Relaxed crystal structures

BiMnO(AsO4) (C2/c), relaxed in r2SCAN+U:
{"group": "C2/c", "cell": {"a": 6.837, "b": 9.789, "c": 6.982, "beta": 111.88}, "sites": [["Bi", "4e", 0, 0.1978, 0.25], ["Mn", "4b", 0.5, 0, 0.5], ["As", "4e", 0, 0.1694, 0.75], ["O", "4e", 0.5, 0.0941, 0.75], ["O", "8f", 0.1741, 0.0781, 0.941], ["O", "8f", 0.3817, 0.2266, 0.3763]]}
